Relaxed structures: P-3m1 CaMg2As2(0001) on Fm-3m SnTe(111)

2 cells of CaMg2As2(0001) on 2 of SnTe(111), with [11-20] along [1-10]; the film is strained by +3.4% and +3.4% in the plane and −1.8% along its normal. The learned potential PET-MAD placed the film on the substrate, for up to three pairs of terminations. DFT then relaxed up to 6 Å on each side of the interface, with the rest of the substrate held and the rest of the film rigid, and the same atoms of each slab alone.

The interface (12 As, 6 Ca, 12 Mg, 14 Sn and 14 Te atoms), relaxed in r2SCAN+rVV10:
58
Lattice="-2.2405 3.8807 0 -6.7216 -3.8807 0 0 0 60.48" pbc="T T F"
Sn -4.539 2.552 7.635
Te -2.269 1.279 9.106
Te -4.44 -2.551 9.165
Sn -4.535 -0.024 10.854
Sn -2.271 3.855 11.161
Te -6.744 -1.305 12.823
Te -2.204 -1.267 12.891
Sn -4.481 -2.587 14.697
Sn -2.24 1.294 14.697
Te -4.481 0 16.526
Te 0 0 16.526
Sn -6.722 -1.294 18.355
Sn -2.24 -1.294 18.355
Te -4.481 -2.587 20.185
Te -2.24 1.294 20.185
Sn -4.481 0 22.014
Sn 0 0 22.014
Te -6.722 -1.294 23.844
Te -2.24 -1.294 23.844
Sn -4.481 -2.587 25.673
Sn -2.24 1.294 25.673
Te -4.491 -0.003 27.494
Te -0.015 -0.007 27.51
Sn -6.675 -1.282 29.206
Sn -4.446 2.6 29.437
Te -2.191 1.322 31.148
Te -6.802 1.245 31.157
Sn -4.398 0.025 32.642
Mg -2.071 1.422 34.06
Mg -6.872 1.203 34.164
As -2.256 -1.277 34.798
As -6.697 -1.276 35.04
Ca -4.469 0.02 36.639
Ca -0.014 0.009 36.69
As -4.48 -2.571 38.4
As -2.251 1.304 38.389
Mg -6.726 -1.279 39.183
Mg -2.244 -1.279 39.183
Mg -4.484 -2.575 41.087
Mg -2.244 1.306 41.087
As -6.726 -1.28 41.878
As -2.245 -1.28 41.878
Ca -6.725 -3.868 43.623
Ca -4.484 0.012 43.623
As -4.486 -2.574 45.368
As -2.245 1.307 45.368
Mg -6.726 -1.279 46.158
Mg -2.244 -1.279 46.158
Mg -4.484 -2.575 48.062
Mg -2.244 1.306 48.062
As -6.726 -1.281 48.856
As -2.245 -1.281 48.856
Ca -6.722 -3.867 50.545
Ca -4.481 0.014 50.545
As -4.49 -2.578 52.344
As -2.249 1.303 52.344
Mg -6.73 -1.283 52.885
Mg -2.249 -1.283 52.885

The strained slab of P-3m1 CaMg2As2(0001) alone (12 As, 6 Ca and 12 Mg atoms), relaxed in r2SCAN+rVV10:
30
Lattice="-2.2405 3.8807 0 -6.7216 -3.8807 0 0 0 32" pbc="T T F"
Mg -4.485 -2.568 6.735
Mg -2.245 1.314 6.735
As -6.725 -1.276 7.29
As -2.244 -1.275 7.288
Ca -6.723 -3.861 9.08
Ca -4.483 0.018 9.08
As -4.482 -2.572 10.773
As -2.243 1.308 10.774
Mg -6.723 -1.278 11.563
Mg -2.242 -1.278 11.563
Mg -4.482 -2.573 13.468
Mg -2.241 1.307 13.468
As -6.723 -1.278 14.259
As -2.242 -1.278 14.259
Ca -6.722 -3.867 16.003
Ca -4.482 0.014 16.003
As -4.483 -2.572 17.748
As -2.243 1.308 17.748
Mg -6.723 -1.278 18.538
Mg -2.242 -1.278 18.538
Mg -4.482 -2.573 20.442
Mg -2.241 1.307 20.442
As -6.724 -1.28 21.236
As -2.243 -1.28 21.236
Ca -6.719 -3.865 22.925
Ca -4.479 0.015 22.925
As -4.487 -2.576 24.724
As -2.247 1.305 24.724
Mg -6.727 -1.281 25.265
Mg -2.246 -1.281 25.265
